Relaxed structures: In0.5625Ga0.4375As/In0.25Al0.25Ga0.5As0.875P0.125 on In0.25Al0.75As(001)

Each layer is strained to the substrate's lattice, and an alloy is one quasirandom cell.

Bulk In0.25Al0.25Ga0.5As0.875P0.125, strained in its (001) plane (4 Al, 14 As, 8 Ga, 4 In and 2 P atoms), relaxed in r2SCAN+rVV10:
32
Lattice="8.1614 0 0 0 8.1614 0 0 0 11.4015" pbc="T T T"
In 8.147 4.106 0.739
Al 4.1 4.095 0.764
In 8.104 8.137 0.771
Ga 4.137 8.153 0.793
As 2.134 0.004 2.206
As 2.124 4.071 2.236
P 6.02 8.156 2.236
As 6.035 4.082 2.266
Ga 2.04 2.016 3.626
Al 6.122 1.975 3.591
Ga 2.086 6.137 3.588
Ga 6.075 6.181 3.554
P 8.153 1.935 4.894
As 8.143 6.214 4.874
As 4.088 2.035 5.016
As 4.1 6.129 5.001
Ga 8.144 0.023 6.335
In 8.131 4.048 6.341
Ga 4.101 4.093 6.383
Ga 4.093 8.152 6.387
As 2.041 8.083 7.717
As 6.114 0.008 7.798
As 2.133 4.17 7.803
As 6.017 4.074 7.89
Al 6.066 2.021 9.238
Al 6.082 6.142 9.223
Ga 2.091 6.154 9.23
In 2.101 2.017 9.255
As 0.001 6.131 10.518
As 8.059 2.032 10.608
As 4.095 6.144 10.726
As 4.19 2.027 10.817

A superlattice of the two layers (6 Al, 44 As, 23 Ga, 19 In and 4 P atoms), relaxed in r2SCAN:
96
Lattice="8.1614 0 0 0 8.1614 0 0 0 35.1619" pbc="T T T"
In 8.133 4.048 0.689
In 8.143 0.031 0.765
Ga 4.107 4.088 0.794
In 4.093 -0.001 0.868
As 2.105 4.147 2.197
As 6.056 4.069 2.288
As 2.007 8.084 2.395
As 6.147 0.018 2.462
Ga 2.037 6.05 3.738
Ga 6.123 6.068 3.745
In 2.044 2.102 3.815
Ga 6.111 2.101 3.784
As 4.081 6.027 5.135
As 8.159 6.014 5.143
As 4.194 2.137 5.284
As 8.044 2.146 5.276
Ga 4.117 4.128 6.692
Ga 8.122 4.123 6.7
In 4.117 8.117 6.706
In 8.116 8.121 6.717
As 2.04 4.093 8.029
As 2.047 0.009 8.25
As 6.118 4.19 8.152
As 6.103 8.059 8.372
In 2.054 6.061 9.749
Ga 6.109 6.057 9.749
In 2.058 2.121 9.751
In 6.108 2.109 9.761
As 8.054 6.085 11.211
As 0.005 2.059 11.34
As 4.188 5.998 11.268
As 4.081 2.17 11.397
In 4.119 8.125 12.788
Ga 4.12 4.129 12.857
In 8.128 4.119 12.909
In 8.112 8.11 12.855
As 2.164 4.202 14.326
As 5.999 4.09 14.437
As 2.067 8.039 14.365
As 6.079 8.159 14.497
In 2.105 2.045 15.803
Ga 6.051 2.057 15.848
Ga 2.114 6.116 15.854
Ga 6.057 6.11 15.862
As 0.003 6.103 17.129
As 8.071 2.052 17.191
As 4.165 2.039 17.42
As 4.088 6.12 17.378
In 8.107 8.14 18.749
Al 4.1 4.079 18.805
In 8.148 4.096 18.769
Ga 4.138 8.159 18.803
As 2.128 0.003 20.216
P 6.029 8.159 20.241
As 2.123 4.062 20.271
As 6.039 4.07 20.296
Al 6.126 1.966 21.618
Ga 2.084 6.136 21.611
Ga 6.075 6.182 21.57
Ga 2.038 2.007 21.656
P 8.152 1.931 22.927
As 8.141 6.211 22.902
As 4.091 2.029 23.044
As 4.102 6.129 23.026
Ga 8.144 0.019 24.365
In 8.129 4.047 24.379
Ga 4.101 4.09 24.417
Ga 4.093 8.15 24.42
As 2.04 8.083 25.75
As 6.115 0.005 25.833
As 2.133 4.167 25.844
As 6.017 4.072 25.934
In 2.1 2.01 27.3
Al 6.071 2.013 27.281
Al 6.085 6.146 27.265
Ga 2.091 6.158 27.269
As 0.001 6.144 28.567
As 8.059 2.018 28.662
As 4.096 6.153 28.767
As 4.193 2.016 28.859
Al 4.102 4.095 30.185
In 8.146 4.108 30.176
In 8.108 8.135 30.253
Ga 4.14 8.151 30.261
As 2.145 0.004 31.696
As 2.135 4.074 31.655
As 6.027 4.085 31.688
P 6.015 8.156 31.724
Al 6.116 2.008 33.049
Ga 6.065 6.155 33.021
Ga 2.051 2.051 33.083
Ga 2.1 6.107 33.051
P 8.153 2.017 34.317
As 8.148 6.144 34.314
As 4.095 2.114 34.494
As 4.102 6.054 34.494
